Relaxed crystal structures

RbSn2F5 (P21/m), relaxed in r2SCAN+rVV10:
{"group": "P2_1/m", "cell": {"a": 7.162, "b": 4.216, "c": 9.818, "beta": 89.07}, "sites": [["Rb", "2e", 0.2542, 0.25, 0.0096], ["Sn", "2e", 0.5905, 0.25, 0.3488], ["Sn", "2e", 0.9643, 0.25, 0.663], ["F", "2e", 0.5938, 0.25, 0.1419], ["F", "2e", 0.9232, 0.25, 0.8657], ["F", "2e", 0.2966, 0.25, 0.3063], ["F", "2e", 0.2853, 0.25, 0.7], ["F", "2e", 0.9249, 0.25, 0.2892]]}

LiPb2F5 (Cmc21), relaxed in r2SCAN+rVV10:
{"group": "Cmc2_1", "cell": {"a": 15.7, "b": 5.618, "c": 5.364}, "sites": [["Li", "4a", 0, 0.6786, 0.25], ["Pb", "8b", 0.1509, 0.2337, 0.2291], ["F", "8b", 0.1016, 0.8258, 0.1788], ["F", "8b", 0.2502, 0.4933, 0.4691], ["F", "4a", 0, 0.388, 0.0863]]}

RbGe2F5 (Ima2), relaxed in r2SCAN+rVV10:
{"group": "Ima2", "cell": {"a": 11.651, "b": 6.848, "c": 7.693}, "sites": [["Rb", "4a", 0, 0, 0.03], ["Ge", "4b", 0.25, 0.6955, 0.178], ["Ge", "4b", 0.25, 0.1602, 0.3447], ["F", "4b", 0.25, 0.9942, 0.1256], ["F", "8c", 0.1334, 0.7572, 0.3297], ["F", "8c", 0.1343, 0.3044, 0.2479]]}

RbPb2Cl5 (I4/mcm), relaxed in r2SCAN+rVV10:
{"group": "I4/mcm", "cell": {"a": 8.039, "c": 13.754}, "sites": [["Rb", "4a", 0, 0, 0.25], ["Pb", "8h", 0.1635, 0.6635, 0], ["Cl", "4c", 0, 0, 0], ["Cl", "16l", 0.1554, 0.6554, 0.3648]]}
